Relaxed crystal structures

CsErZnSe3 (Cmcm), relaxed in r2SCAN+rVV10:
{"group": "Cmcm", "cell": {"a": 4.092, "b": 15.804, "c": 10.796}, "sites": [["Cs", "4c", 0, 0.2584, 0.25], ["Er", "4a", 0, 0, 0], ["Zn", "4c", 0, 0.5406, 0.25], ["Se", "4c", 0, 0.9459, 0.25], ["Se", "8f", 0, 0.3818, 0.5565]]}

KLuCdTe3 (Cmcm), relaxed in r2SCAN+rVV10:
{"group": "Cmcm", "cell": {"a": 4.404, "b": 15.501, "c": 11.598}, "sites": [["K", "4c", 0, 0.2449, 0.25], ["Lu", "4a", 0, 0, 0], ["Cd", "4c", 0, 0.5382, 0.25], ["Te", "4c", 0, 0.9237, 0.25], ["Te", "8f", 0, 0.3676, 0.5467]]}

KLaCdTe3 (R3m), relaxed in r2SCAN+rVV10:
{"group": "R3m", "cell": {"a": 4.642, "c": 35.914}, "sites": [["K", "3a", 0, 0, 0.6027], ["La", "3a", 0, 0, 0.3826], ["Cd", "3a", 0, 0, 0.8432], ["Te", "3a", 0, 0, -0.0011], ["Te", "3a", 0, 0, 0.7649], ["Te", "3a", 0, 0, 0.2049]]}

RbYZnTe3 (Cmcm), relaxed in r2SCAN+rVV10:
{"group": "Cmcm", "cell": {"a": 4.377, "b": 15.964, "c": 11.613}, "sites": [["Rb", "4c", 0, 0.2526, 0.25], ["Y", "4a", 0, 0, 0], ["Zn", "4c", 0, 0.5388, 0.25], ["Te", "4c", 0, 0.9357, 0.25], ["Te", "8f", 0, 0.3715, 0.5597]]}

RbLuZnTe3 (Cmcm), relaxed in r2SCAN+rVV10:
{"group": "Cmcm", "cell": {"a": 4.321, "b": 15.974, "c": 11.445}, "sites": [["Rb", "4c", 0, 0.2516, 0.25], ["Lu", "4a", 0, 0, 0], ["Zn", "4c", 0, 0.539, 0.25], ["Te", "4c", 0, 0.936, 0.25], ["Te", "8f", 0, 0.3734, 0.5557]]}

RbYZnTe3 (Pnma), relaxed in r2SCAN+rVV10:
{"group": "Pnma", "cell": {"a": 16.303, "b": 4.384, "c": 11.714}, "sites": [["Rb", "4c", 0.7672, 0.25, 0.9702], ["Y", "4c", 0.9779, 0.25, 0.6531], ["Zn", "4c", 0.0167, 0.25, 0.0992], ["Te", "4c", 0.0811, 0.25, 0.8845], ["Te", "4c", 0.1361, 0.25, 0.2487], ["Te", "4c", 0.9019, 0.25, 0.4184]]}

RbYZnTe3 (R3m), relaxed in r2SCAN+rVV10:
{"group": "R3m", "cell": {"a": 4.413, "c": 36.232}, "sites": [["Rb", "3a", 0, 0, 0.5971], ["Y", "3a", 0, 0, 0.3815], ["Zn", "3a", 0, 0, 0.8342], ["Te", "3a", 0, 0, 0.0001], ["Te", "3a", 0, 0, 0.7616], ["Te", "3a", 0, 0, 0.1918]]}
